Relaxed point defects in CaWN2 (P63/mmc)

Each is one defect in a periodic cell, named by the atoms that it adds and removes. Nearby atoms may have rearranged, and its site needn't be the most stable one. Unless it was free, the lattice is the bulk crystal's, which may come from another functional.

One interstitial Ca atom (Ca25N48W24, charge +1, atomic moments summing to 0.7 μB), loosely relaxed in r2SCAN:
97
Lattice="9.0432 5.2211 0 0 10.4422 0 0 0 11.4059" pbc="T T T"
Ca 0.048 0.028 0.018
Ca 3.013 5.174 0.017
Ca 6.083 5.271 0.018
Ca 1.487 7.76 0.019
Ca 4.532 7.765 0.016
Ca 7.462 7.845 0.02
Ca 6 10.457 0.013
Ca 8.994 10.496 0.02
Ca 7.601 13.078 0.015
Ca 2.945 1.764 0.528
N 6.062 3.501 1.621
N 1.507 6.067 1.612
N 4.527 6.069 1.61
N 7.557 6.103 1.613
N 0.021 8.708 1.612
N 3.011 8.663 1.623
N 6.009 8.708 1.607
N 9.016 8.715 1.625
N 7.52 11.324 1.607
N 3.035 3.502 1.722
N 1.496 11.282 1.739
N 4.527 11.311 1.676
W 1.5 4.358 2.888
W 4.541 4.359 2.89
W 3.017 6.943 2.868
W 0.003 6.956 2.861
W 6.033 6.961 2.861
W 9.033 6.963 2.892
W 1.509 9.55 2.895
W 4.525 9.556 2.877
W 7.525 9.577 2.865
W 6.044 12.187 2.877
W 7.553 14.799 2.868
W 3.022 12.179 3.062
N 1.5 6.091 4.115
N 4.533 6.096 4.116
N 7.53 6.096 4.117
N 0.001 8.687 4.117
N 3.017 8.68 4.122
N 6.029 8.695 4.11
N 9.027 8.711 4.122
N 7.542 11.313 4.11
N 6.048 13.93 4.121
N 3.017 3.513 4.188
N 1.481 11.294 4.195
N 4.556 11.292 4.172
Ca 1.498 2.616 5.733
Ca 0.003 5.224 5.7
Ca 3.016 5.242 5.712
Ca 6.025 5.221 5.702
Ca 1.504 7.831 5.703
Ca 4.527 7.832 5.699
Ca 7.533 7.826 5.701
Ca 3.017 10.429 5.731
Ca 6.046 10.431 5.709
Ca 7.536 13.045 5.699
Ca 4.534 13.056 5.729
Ca 9.024 15.65 5.713
N 1.508 4.364 7.286
N 4.519 4.361 7.289
N 3.016 6.972 7.29
N 6.024 6.961 7.289
N 9.031 6.952 7.286
N 1.495 9.568 7.288
N 4.533 9.566 7.289
N 7.538 9.57 7.289
N 3.018 12.181 7.286
N 6.039 12.174 7.29
N 9.039 12.183 7.289
N 7.524 14.784 7.29
W 3.016 3.492 8.533
W 6.038 3.488 8.528
W 1.507 6.112 8.533
W 4.515 6.108 8.538
W 7.516 6.078 8.533
W 3.01 8.687 8.526
W 6.038 8.696 8.538
W 9.021 8.712 8.516
W 1.497 11.305 8.533
W 4.53 11.308 8.532
W 7.544 11.305 8.538
W 9.023 13.917 8.537
N 3.024 12.179 9.738
N 1.49 4.426 9.755
N 4.537 4.413 9.769
N 7.54 4.357 9.802
N 8.965 6.938 9.753
N 3.01 6.955 9.802
N 6.026 6.961 9.794
N 1.458 9.523 9.764
N 4.565 9.533 9.769
N 7.532 9.573 9.804
N 6.083 12.164 9.772
N 9.041 12.183 9.794
Ca 1.112 2.833 11.164
Ca 4.85 2.806 11.219
Ca 3.004 10.049 11.21

One interstitial W atom (Ca24N48W25, charge +2), loosely relaxed in r2SCAN:
97
Lattice="9.0432 5.2211 0 0 10.4422 0 0 0 11.4059" pbc="T T T"
Ca 4.513 2.605 0.004
Ca 0 5.231 0.004
Ca 3.013 5.218 0.01
Ca 4.529 7.827 0.004
Ca 6.03 10.445 0.01
W 8.996 5.246 1.229
N 3.021 3.478 1.628
N 1.504 6.087 1.629
N 4.515 6.095 1.631
N 6.022 8.705 1.632
N 4.524 11.317 1.628
N 7.541 11.307 1.628
N 0.007 3.492 1.659
N 3.015 8.702 1.653
N 6.022 13.912 1.66
N 7.395 6.173 1.762
N 0.006 8.572 1.756
N 1.622 11.371 1.757
W 4.516 4.345 2.886
W 1.516 4.358 2.886
W 0.005 6.898 2.901
W 3.022 6.951 2.885
W 5.976 6.992 2.903
W 4.535 9.571 2.885
W 7.539 9.581 2.886
W 3.072 12.21 2.9
W 6.028 12.173 2.886
W 0.033 1.841 3.007
W 1.593 9.526 2.994
W 7.465 14.715 3.01
N 3.028 3.491 4.132
N 1.513 6.074 4.131
N 4.509 6.096 4.131
N 6.019 8.71 4.13
N 4.539 11.316 4.131
N 7.535 11.296 4.133
N 1.543 0.891 4.201
N 5.961 3.448 4.171
N 7.521 6.1 4.2
N 3.067 8.671 4.165
N 9.038 8.776 4.171
N 9.042 13.883 4.202
Ca 1.524 2.641 5.741
Ca 4.51 2.604 5.744
Ca 0 5.234 5.743
Ca 3.015 5.22 5.729
Ca 6 5.222 5.737
Ca 1.521 7.804 5.738
Ca 4.528 7.828 5.74
Ca 7.52 7.856 5.737
Ca 0.004 10.44 5.739
Ca 3.046 10.444 5.738
Ca 6.03 10.442 5.729
Ca 7.517 13.023 5.741
N 0 1.775 7.243
N 7.505 4.333 7.243
N 1.539 9.553 7.241
N 3.04 1.756 7.296
N 4.495 4.346 7.31
N 1.515 4.376 7.31
N -0.001 6.931 7.295
N 3.031 6.941 7.308
N 6.002 6.976 7.293
N 4.548 9.567 7.308
N 7.526 9.597 7.309
N 6.011 12.162 7.311
W 1.546 0.895 8.457
W 5.977 3.454 8.523
W 7.492 6.115 8.46
W 3.062 8.674 8.52
W 9.039 8.758 8.523
W 9.041 13.876 8.457
W 3.007 3.485 8.566
W 1.508 6.093 8.566
W 4.517 6.087 8.564
W 6.03 8.707 8.564
W 4.52 11.309 8.566
W 7.528 11.315 8.566
N 7.411 4.281 9.662
N 9.041 7.105 9.662
N 1.641 9.494 9.663
N 2.998 1.733 9.803
N 4.517 4.344 9.818
N 1.502 4.356 9.819
N 3.02 6.962 9.818
N 6.042 6.953 9.802
N 4.524 9.566 9.818
N 7.54 9.579 9.818
N 6.022 12.185 9.819
N 9.041 12.2 9.803
Ca 0.013 10.436 10.505
Ca 1.476 2.587 11.401
Ca 6.055 5.209 11.396
Ca 7.559 7.816 11.396
Ca 1.502 7.862 11.401
Ca 2.985 10.431 11.401
Ca 7.54 13.09 11.401

One interstitial W atom (Ca24N48W25, charge +1, atomic moments summing to 0.8 μB), loosely relaxed in r2SCAN:
97
Lattice="9.0432 5.2211 0 0 10.4422 0 0 0 11.4059" pbc="T T T"
Ca 1.468 2.568 0.031
Ca 0.005 5.236 0.021
Ca 2.998 5.203 0.016
Ca 1.531 7.84 0.009
Ca 4.552 7.813 0.028
Ca 3.02 10.416 0.009
Ca 6.036 10.465 0.017
Ca 4.511 13.04 0.021
Ca 7.552 13.107 0.029
W 8.696 5.423 1.376
N 7.124 6.325 1.497
N 3.014 3.47 1.622
N 1.509 6.089 1.628
N 4.471 6.086 1.632
N 3.028 8.695 1.647
N 6.009 8.747 1.632
N 4.526 11.313 1.629
N 7.546 11.318 1.622
N 0.031 3.499 1.677
N 0.082 8.629 1.692
N 1.614 11.277 1.694
N 6.028 13.887 1.676
W 4.512 4.337 2.882
W 1.531 4.368 2.892
W 0.019 6.916 2.9
W 3.016 6.948 2.891
W 5.941 7.013 2.896
W 4.536 9.578 2.891
W 7.544 9.588 2.881
W 3.065 12.191 2.901
W 6.028 12.155 2.892
W 1.605 9.517 2.963
W 0.167 1.85 3.053
W 7.522 14.595 3.051
N 3.032 3.486 4.135
N 1.516 6.079 4.138
N 4.498 6.084 4.139
N 7.528 6.096 4.135
N 6.024 8.725 4.14
N 4.538 11.311 4.138
N 7.541 11.295 4.135
N 5.942 3.441 4.191
N 0.023 8.63 4.2
N 3.066 8.673 4.172
N 9.036 8.797 4.191
N 1.584 11.327 4.201
Ca 1.529 2.644 5.748
Ca 0.004 5.246 5.741
Ca 3.018 5.215 5.722
Ca 6.014 5.224 5.705
Ca 1.536 7.807 5.736
Ca 4.537 7.823 5.729
Ca 7.527 7.843 5.705
Ca 0.007 10.438 5.714
Ca 3.051 10.429 5.737
Ca 6.036 10.441 5.722
Ca 4.502 13.037 5.742
Ca 7.517 13.018 5.748
N 0.004 1.763 7.245
N 7.518 14.777 7.246
N 4.501 4.341 7.303
N 1.514 4.372 7.315
N 0.008 6.94 7.303
N 3.034 6.938 7.311
N 6.015 6.969 7.287
N 1.54 9.552 7.255
N 4.551 9.565 7.311
N 7.534 9.593 7.303
N 3.037 12.186 7.304
N 6.013 12.165 7.315
W -0.001 3.525 8.525
W 5.989 3.457 8.526
W 7.507 6.107 8.466
W 0.006 8.659 8.473
W 3.068 8.67 8.528
W 1.546 11.327 8.473
W 3.004 3.475 8.565
W 1.512 6.089 8.572
W 4.52 6.081 8.555
W 6.036 8.706 8.555
W 4.525 11.307 8.572
W 7.535 11.322 8.565
N 0.005 1.854 9.678
N 1.648 9.49 9.69
N 7.44 14.731 9.679
N 1.497 4.342 9.825
N 4.492 4.325 9.8
N 0.004 6.98 9.814
N 3.034 6.952 9.82
N 6.041 6.953 9.785
N 4.539 9.558 9.821
N 7.543 9.609 9.8
N 3 12.169 9.814
N 6.031 12.195 9.825
Ca 0.049 10.414 10.598
Ca 5.97 5.18 11.332
Ca 7.542 7.902 11.333

N in place of one Ca atom (Ca23N49W24, charge -3), loosely relaxed in r2SCAN:
96
Lattice="9.0432 5.2211 0 0 10.4422 0 0 0 11.4059" pbc="T T T"
Ca 1.459 2.56 0.041
Ca 3.052 5.218 0.004
Ca 4.516 7.839 0
Ca 7.596 7.751 0.031
Ca 5.984 10.433 0.003
Ca 9.038 10.438 0
Ca 4.523 13.049 0.003
N 3.02 3.479 1.614
N 6.045 3.497 1.595
N 1.51 6.109 1.579
N 4.56 6.086 1.591
N 0 8.732 1.648
N 2.996 8.722 1.594
N 6.029 8.696 1.612
N 9.042 8.706 1.628
N 4.483 11.307 1.592
N 7.531 11.33 1.579
N 7.511 6.122 1.747
N 1.533 0.909 1.755
W 3.016 6.964 2.845
W 6.033 12.184 2.846
W 0.004 1.743 2.912
W 3.026 1.746 2.903
W 1.515 4.357 2.861
W 4.535 4.355 2.858
W 7.546 4.365 2.883
W 0.003 6.966 2.857
W 6.025 6.966 2.9
W 1.503 9.588 2.884
W 4.516 9.576 2.856
W 7.535 9.578 2.86
N 0.001 3.493 4.134
N 3.027 3.494 4.128
N 1.509 6.085 4.105
N 4.505 6.092 4.118
N 0.002 8.69 4.132
N 3.011 8.696 4.112
N 6.019 8.715 4.127
N 4.541 11.312 4.12
N 7.536 11.306 4.104
N 6.035 13.917 4.113
N 7.525 6.097 4.178
N 1.519 11.317 4.182
Ca 1.512 2.608 5.719
Ca -0.001 5.206 5.708
Ca 3.009 5.21 5.705
Ca 6.011 5.211 5.7
Ca 1.507 7.803 5.687
Ca 4.512 7.826 5.7
Ca 7.531 7.829 5.718
Ca 3.032 10.432 5.7
Ca 6.035 10.433 5.705
Ca 4.532 13.048 5.703
Ca 7.535 13.026 5.688
Ca 9.042 15.651 5.704
N 1.523 9.517 7.219
N 7.517 14.741 7.224
N 1.515 4.338 7.301
N 4.508 4.335 7.294
N 3.016 6.928 7.289
N 5.999 6.958 7.278
N 9.041 6.953 7.285
N 4.535 9.556 7.291
N 7.526 9.558 7.303
N 9.041 12.143 7.281
N 3.043 12.18 7.276
N 6.026 12.152 7.291
W 7.505 6.025 8.473
W 3.015 8.669 8.515
W 1.533 11.246 8.464
W 6.023 13.893 8.521
W 9.037 13.89 8.499
W -0.001 3.474 8.557
W 3.014 3.466 8.557
W 1.505 6.066 8.553
W 4.518 6.073 8.553
W 6.022 8.684 8.557
W 4.518 11.294 8.551
W 7.53 11.288 8.554
N 0.01 1.43 9.737
N 1.51 9.518 9.678
N 7.532 14.746 9.691
N 1.507 4.328 9.82
N 4.557 4.345 9.818
N 6.037 6.933 9.792
N 2.999 6.956 9.812
N 7.534 9.545 9.82
N 4.481 9.568 9.813
N 3.003 12.158 9.789
N 6.041 12.176 9.814
N 9.041 12.175 9.799
N 0.035 0.971 11.013
Ca 6.331 5.249 11.404
Ca 1.43 7.949 11.397
Ca 2.667 10.481 11.395
Ca 7.61 13.171 11.397

N in place of one Ca atom (Ca23N49W24, charge -2, atomic moments summing to 0.8 μB), loosely relaxed in r2SCAN:
96
Lattice="9.0432 5.2211 0 0 10.4422 0 0 0 11.4059" pbc="T T T"
Ca 3.05 5.221 0.003
Ca 5.99 10.441 0.002
Ca 9.039 10.446 0.001
Ca 4.528 13.052 0.001
Ca 1.474 2.577 0.051
Ca 7.569 7.777 0.056
N 0.001 3.485 1.629
N 3.023 3.48 1.616
N 6.044 3.494 1.597
N 1.511 6.108 1.585
N 4.559 6.085 1.592
N 3.001 8.716 1.597
N 6.027 8.699 1.615
N 4.487 11.306 1.595
N 7.534 11.329 1.585
N 1.53 0.895 1.736
N 7.522 6.114 1.73
N 0.003 8.727 1.65
W 3.018 6.96 2.844
W 6.033 12.182 2.845
W 0.005 1.74 2.905
W 1.513 4.358 2.86
W 4.533 4.354 2.855
W 7.547 4.361 2.877
W 0.002 6.967 2.856
W 6.028 6.964 2.889
W 1.505 9.583 2.878
W 4.518 9.576 2.853
W 7.536 9.577 2.861
W 3.024 12.187 2.892
N 0.002 3.49 4.128
N 3.026 3.492 4.122
N 1.509 6.086 4.101
N 4.507 6.091 4.111
N 0.002 8.69 4.128
N 3.013 8.694 4.107
N 6.022 8.71 4.121
N 4.538 11.312 4.113
N 7.536 11.306 4.101
N 6.033 13.916 4.108
N 7.528 6.094 4.166
N 1.52 11.316 4.169
Ca 1.511 2.605 5.717
Ca 0 5.205 5.707
Ca 3.009 5.211 5.704
Ca 6.011 5.209 5.695
Ca 1.507 7.807 5.688
Ca 4.513 7.824 5.699
Ca 7.534 7.825 5.717
Ca -0.001 10.43 5.7
Ca 3.034 10.429 5.696
Ca 6.036 10.43 5.705
Ca 4.529 13.045 5.702
Ca 7.535 13.026 5.688
N 1.525 9.529 7.231
N 7.517 14.743 7.225
N 0.002 1.724 7.296
N 1.512 4.335 7.304
N 4.504 4.333 7.296
N 3.014 6.931 7.29
N 6.001 6.953 7.281
N 4.535 9.555 7.297
N 7.53 9.556 7.307
N 9.041 12.145 7.285
N 3.033 12.169 7.285
N 6.025 12.151 7.291
W 7.501 6.018 8.477
W 3.013 8.67 8.521
W 1.535 11.242 8.493
W 6.02 13.892 8.522
W 9.036 13.894 8.503
W 0.001 3.471 8.56
W 3.01 3.464 8.558
W 1.505 6.069 8.554
W 4.515 6.073 8.552
W 6.024 8.683 8.559
W 4.52 11.295 8.554
W 7.53 11.289 8.555
N 9.023 6.688 9.738
N 1.513 9.519 9.693
N 7.527 14.748 9.694
N 1.506 4.332 9.821
N 4.552 4.343 9.813
N 6.037 6.933 9.792
N 2.998 6.955 9.811
N 7.536 9.544 9.821
N 4.486 9.568 9.813
N 3.004 12.158 9.793
N 6.042 12.177 9.812
N 9.04 12.178 9.796
N 0.02 0.994 11.007
Ca 6.301 5.243 11.402
Ca 4.513 7.836 11.403
Ca 1.432 7.944 11.398
Ca 2.719 10.469 11.402
Ca 7.613 13.175 11.398

N in place of one W atom (Ca24N49W23, charge -1), loosely relaxed in r2SCAN:
96
Lattice="9.0432 5.2211 0 0 10.4422 0 0 0 11.4059" pbc="T T T"
Ca 4.541 7.813 0.003
Ca 7.534 7.774 0.039
Ca 1.507 7.864 0.006
Ca 4.509 13.029 0.005
Ca 0.003 0.045 0.135
Ca 1.516 2.558 0.079
N 3.013 3.485 1.593
N 5.997 3.464 1.595
N 7.354 5.984 1.556
N 1.518 6.139 1.589
N 4.503 6.085 1.601
N 3.064 8.693 1.59
N 6.063 8.684 1.598
N 0.001 8.762 1.613
N 1.659 11.24 1.586
N 4.564 11.298 1.59
N 7.539 11.379 1.578
N 0.016 3.557 1.712
W 4.497 4.342 2.848
W 1.583 4.449 2.848
W 7.46 4.384 2.848
W 6.042 6.893 2.847
W 0.003 7.037 2.847
W 3.025 6.982 2.847
N 8.594 7.951 2.846
W 1.607 9.631 2.847
W 4.567 9.56 2.847
W 7.528 9.729 2.847
W 3.043 12.143 2.848
W 6.028 12.199 2.847
N 0.015 3.564 3.988
N 3.014 3.484 4.102
N 5.998 3.463 4.101
N 7.355 5.983 4.139
N 1.518 6.139 4.106
N 4.503 6.084 4.094
N 3.066 8.692 4.104
N 6.063 8.685 4.096
N 0.002 8.761 4.082
N 1.661 11.239 4.11
N 4.565 11.297 4.105
N 7.54 11.378 4.115
Ca 0.003 0.044 5.562
Ca 1.515 2.559 5.615
Ca 0.004 5.218 5.71
Ca 3.004 5.217 5.702
Ca 5.978 5.173 5.739
Ca 4.542 7.812 5.691
Ca 7.535 7.773 5.653
Ca 1.507 7.864 5.688
Ca 3.063 10.409 5.718
Ca 6.051 10.431 5.7
Ca 4.509 13.029 5.69
Ca 7.547 13.083 5.7
N 0.005 1.731 7.287
N 1.5 4.326 7.286
N 4.494 4.325 7.306
N 6.037 6.945 7.296
N 0.004 6.954 7.291
N 3.012 6.957 7.294
N 7.548 9.547 7.288
N 1.5 9.576 7.293
N 4.547 9.55 7.304
N 3.007 12.168 7.294
N 6.035 12.175 7.294
N 7.548 14.797 7.296
W 7.543 6.081 8.55
W 0.001 3.462 8.55
W 2.997 3.46 8.55
W 1.504 6.082 8.55
W 4.513 6.08 8.55
W 0 8.704 8.55
W 3.013 8.694 8.55
W 6.041 8.683 8.55
W 1.5 11.304 8.55
W 4.526 11.301 8.55
W 7.538 11.302 8.55
W 6.026 13.912 8.55
N 0.006 1.73 9.813
N 1.499 4.327 9.815
N 4.493 4.325 9.795
N 6.036 6.946 9.805
N 0.003 6.954 9.81
N 3.011 6.957 9.807
N 7.548 9.547 9.813
N 1.499 9.577 9.807
N 4.545 9.551 9.798
N 3.006 12.169 9.807
N 6.034 12.175 9.806
N 7.547 14.797 9.805
Ca 0.004 5.219 11.393
Ca 3.003 5.218 11.399
Ca 5.977 5.174 11.36
Ca 3.062 10.409 11.381
Ca 6.05 10.431 11.402
Ca 7.547 13.084 11.401

N in place of one W atom (Ca24N49W23, charge -3), loosely relaxed in r2SCAN:
96
Lattice="9.0432 5.2211 0 0 10.4422 0 0 0 11.4059" pbc="T T T"
Ca 2.971 5.194 0.026
Ca 4.556 7.793 0.023
Ca 1.516 7.88 0.031
Ca 6.071 10.416 0.03
Ca 4.486 13.015 0.024
Ca 7.526 13.101 0.027
Ca 1.472 2.556 0.103
Ca 7.572 7.774 0.099
Ca 0.002 0.075 0.209
N 9.04 9.042 1.46
N 2.964 3.442 1.608
N 7.321 5.944 1.573
N 4.471 6.038 1.599
N 1.506 6.137 1.611
N 3.074 8.66 1.602
N 6.08 8.66 1.61
N 1.726 11.173 1.577
N 4.577 11.267 1.596
N 7.543 11.362 1.607
N 5.971 13.881 1.597
N 9.042 13.941 1.605
N 0 2.614 2.107
W 7.469 4.347 2.849
W 1.578 9.571 2.848
W 4.465 4.301 2.856
W 1.437 4.406 2.875
W 6.012 6.85 2.857
W 0.002 7.01 2.863
W 3.025 6.951 2.858
W 4.583 9.521 2.854
W 7.608 9.631 2.875
W 3.041 12.069 2.859
W 6.03 12.175 2.857
N 2.964 3.427 4.096
N 4.478 6.039 4.113
N 7.369 6.007 4.118
N 1.518 6.14 4.116
N 6.081 8.646 4.092
N 3.072 8.668 4.116
N 1.681 11.232 4.119
N 4.569 11.266 4.116
N 7.532 11.361 4.118
N 5.974 13.887 4.122
N 9.042 13.952 4.104
N 9.04 9.009 4.247
Ca 0.002 0.056 5.536
Ca 1.453 2.589 5.577
Ca 7.588 7.809 5.581
Ca 2.98 5.193 5.692
Ca 5.988 5.186 5.723
Ca 4.556 7.796 5.69
Ca 1.516 7.877 5.686
Ca 3.059 10.408 5.722
Ca 6.064 10.414 5.688
Ca 4.485 13.02 5.693
Ca 7.527 13.097 5.689
Ca 0.003 5.333 5.785
N 2.995 1.735 7.3
N 1.497 4.344 7.304
N 4.49 4.331 7.306
N 7.542 4.37 7.299
N 3.014 6.96 7.296
N 6.044 6.955 7.3
N 9.042 6.958 7.297
N 1.499 9.591 7.298
N 4.55 9.551 7.306
N 7.543 9.565 7.303
N 6.025 12.18 7.296
N 9.041 12.25 7.321
W 1.496 0.874 8.557
W 2.989 3.47 8.556
W 6.017 3.479 8.558
W 1.505 6.108 8.559
W 4.512 6.085 8.557
W 7.54 6.094 8.557
W 3.017 8.7 8.558
W 6.044 8.691 8.556
W 9.039 8.697 8.555
W 4.522 11.306 8.558
W 7.529 11.328 8.559
W 9.039 13.962 8.562
N -0.001 1.736 9.817
N 2.997 1.732 9.816
N 1.495 4.34 9.815
N 4.481 4.326 9.806
N 7.543 4.371 9.82
N 3.014 6.961 9.821
N 6.043 6.954 9.815
N 4.557 9.547 9.806
N 1.499 9.593 9.821
N 7.545 9.56 9.814
N 6.025 12.181 9.821
N 9.042 12.249 9.8
Ca -0.001 5.339 11.309
Ca 5.965 5.171 11.376
Ca 3.078 10.392 11.382

N in place of one W atom (Ca24N49W23, charge -5), loosely relaxed in r2SCAN:
96
Lattice="9.0432 5.2211 0 0 10.4422 0 0 0 11.4059" pbc="T T T"
Ca 2.971 5.199 0.04
Ca 4.542 7.8 0.03
Ca 1.507 7.891 0.036
Ca 3.063 10.409 0.009
Ca 6.071 10.424 0.039
Ca 4.485 13.016 0.038
Ca 7.533 13.102 0.037
Ca 7.542 7.81 0.074
Ca 1.466 2.556 0.154
Ca 9.018 5.335 0.269
N 3.004 3.467 1.612
N 0.075 3.714 1.55
N 7.245 5.868 1.561
N 4.473 6.051 1.591
N 1.519 6.152 1.601
N 0.001 8.721 1.613
N 3.061 8.681 1.599
N 6.032 8.682 1.587
N 1.693 11.219 1.589
N 4.574 11.276 1.601
N 7.56 11.349 1.599
N 5.975 13.855 1.6
N 8.618 7.743 2.01
W 6.016 6.843 2.834
W 7.633 9.604 2.849
W 4.496 4.31 2.861
W 1.566 4.461 2.909
W 0.011 7.006 2.87
W 3.032 6.976 2.862
W 4.572 9.537 2.853
W 1.568 9.583 2.861
W 3.053 12.137 2.864
W 6.042 12.151 2.864
W 7.471 14.752 2.862
N 3.026 3.468 4.124
N 7.371 5.99 4.109
N 4.498 6.064 4.117
N 1.533 6.179 4.15
N 6.097 8.643 4.07
N 0.006 8.72 4.115
N 3.07 8.687 4.122
N 1.656 11.241 4.138
N 4.575 11.27 4.122
N 7.547 11.346 4.126
N 5.99 13.869 4.131
N 0.052 3.735 4.174
Ca 0.001 0.065 5.513
Ca 1.47 2.588 5.532
Ca 7.608 7.807 5.539
Ca 2.992 5.209 5.689
Ca 5.991 5.178 5.706
Ca 0.024 5.306 5.736
Ca 4.566 7.805 5.674
Ca 1.521 7.893 5.693
Ca 3.063 10.418 5.7
Ca 6.074 10.407 5.672
Ca 4.495 13.015 5.689
Ca 7.54 13.086 5.685
N 0.003 1.74 7.292
N 2.997 1.735 7.302
N 1.501 4.342 7.303
N 4.492 4.33 7.304
N 7.544 4.366 7.299
N 0.002 7.011 7.319
N 3.016 6.969 7.299
N 6.048 6.956 7.288
N 1.5 9.597 7.305
N 4.549 9.555 7.306
N 7.55 9.562 7.293
N 6.03 12.175 7.295
W 1.494 0.876 8.559
W 2.989 3.468 8.557
W 6.019 3.478 8.556
W 1.504 6.103 8.562
W 4.51 6.084 8.551
W 7.54 6.094 8.553
W 3.016 8.706 8.562
W 6.043 8.693 8.552
W 9.042 8.697 8.553
W 4.522 11.306 8.56
W 7.535 11.324 8.557
W 9.04 13.955 8.566
N 0 1.738 9.816
N 2.995 1.736 9.82
N 1.495 4.335 9.82
N 4.476 4.322 9.8
N 7.543 4.371 9.82
N 0 7.005 9.812
N 3.012 6.961 9.821
N 6.031 6.951 9.802
N 1.493 9.599 9.827
N 4.555 9.552 9.811
N 7.548 9.572 9.807
N 6.03 12.182 9.82
Ca 5.947 5.168 11.365
Ca 0.012 5.299 11.38

N in place of one W atom (Ca24N49W23, charge -4, atomic moments summing to 0.8 μB), loosely relaxed in r2SCAN:
96
Lattice="9.0432 5.2211 0 0 10.4422 0 0 0 11.4059" pbc="T T T"
Ca 2.974 5.199 0.033
Ca 4.547 7.8 0.025
Ca 1.51 7.884 0.033
Ca 6.071 10.424 0.033
Ca 4.485 13.017 0.035
Ca 7.533 13.098 0.03
Ca 1.469 2.555 0.136
Ca 7.544 7.791 0.07
Ca 9.03 5.316 0.235
N 0.04 3.716 1.539
N 2.99 3.467 1.613
N 7.27 5.879 1.556
N 1.515 6.144 1.604
N 4.478 6.051 1.594
N 0.001 8.724 1.609
N 3.067 8.678 1.598
N 6.049 8.68 1.592
N 1.699 11.21 1.586
N 4.576 11.276 1.601
N 7.556 11.352 1.602
N 5.975 13.863 1.599
N 8.671 7.731 2.058
W 7.464 4.329 2.849
W 6.02 6.854 2.842
W 4.489 4.312 2.861
W 1.533 4.447 2.906
W 0.01 7.01 2.867
W 3.032 6.97 2.858
W 4.577 9.535 2.851
W 1.579 9.59 2.855
W 7.622 9.617 2.865
W 3.048 12.119 2.864
W 6.041 12.16 2.862
N 3.01 3.463 4.119
N 7.365 5.999 4.113
N 4.496 6.06 4.112
N 1.532 6.169 4.137
N 6.091 8.646 4.078
N 0.005 8.732 4.106
N 3.073 8.684 4.119
N 1.664 11.236 4.126
N 4.575 11.271 4.12
N 7.546 11.352 4.126
N 5.989 13.878 4.128
N 0.039 3.75 4.194
Ca 0.001 0.062 5.524
Ca 1.469 2.588 5.549
Ca 7.602 7.81 5.555
Ca 2.992 5.208 5.694
Ca 5.991 5.182 5.716
Ca 4.562 7.806 5.681
Ca 1.519 7.89 5.69
Ca 3.062 10.418 5.711
Ca 6.071 10.412 5.681
Ca 4.494 13.019 5.691
Ca 7.539 13.089 5.688
Ca 0.019 5.312 5.754
N 0.002 1.739 7.292
N 2.997 1.735 7.301
N 1.501 4.342 7.303
N 4.493 4.331 7.305
N 7.545 4.366 7.299
N 0.002 7.015 7.321
N 3.015 6.967 7.298
N 6.047 6.957 7.291
N 1.499 9.595 7.303
N 4.549 9.555 7.305
N 7.549 9.562 7.296
N 6.031 12.177 7.296
W 1.495 0.876 8.559
W 2.99 3.468 8.556
W 6.018 3.477 8.556
W 1.505 6.104 8.562
W 4.511 6.085 8.552
W 7.541 6.094 8.553
W 3.016 8.704 8.56
W 6.044 8.692 8.552
W 9.042 8.696 8.554
W 4.524 11.307 8.559
W 7.534 11.323 8.559
W 9.04 13.955 8.565
N 0 1.737 9.816
N 2.996 1.735 9.818
N 1.496 4.336 9.819
N 4.477 4.323 9.8
N 7.543 4.369 9.818
N 0 7.005 9.812
N 3.013 6.961 9.821
N 6.034 6.951 9.804
N 1.497 9.596 9.824
N 4.555 9.552 9.807
N 7.547 9.565 9.811
N 6.028 12.182 9.821
Ca 5.952 5.166 11.361
Ca 0.009 5.297 11.372
Ca 3.07 10.404 11.402
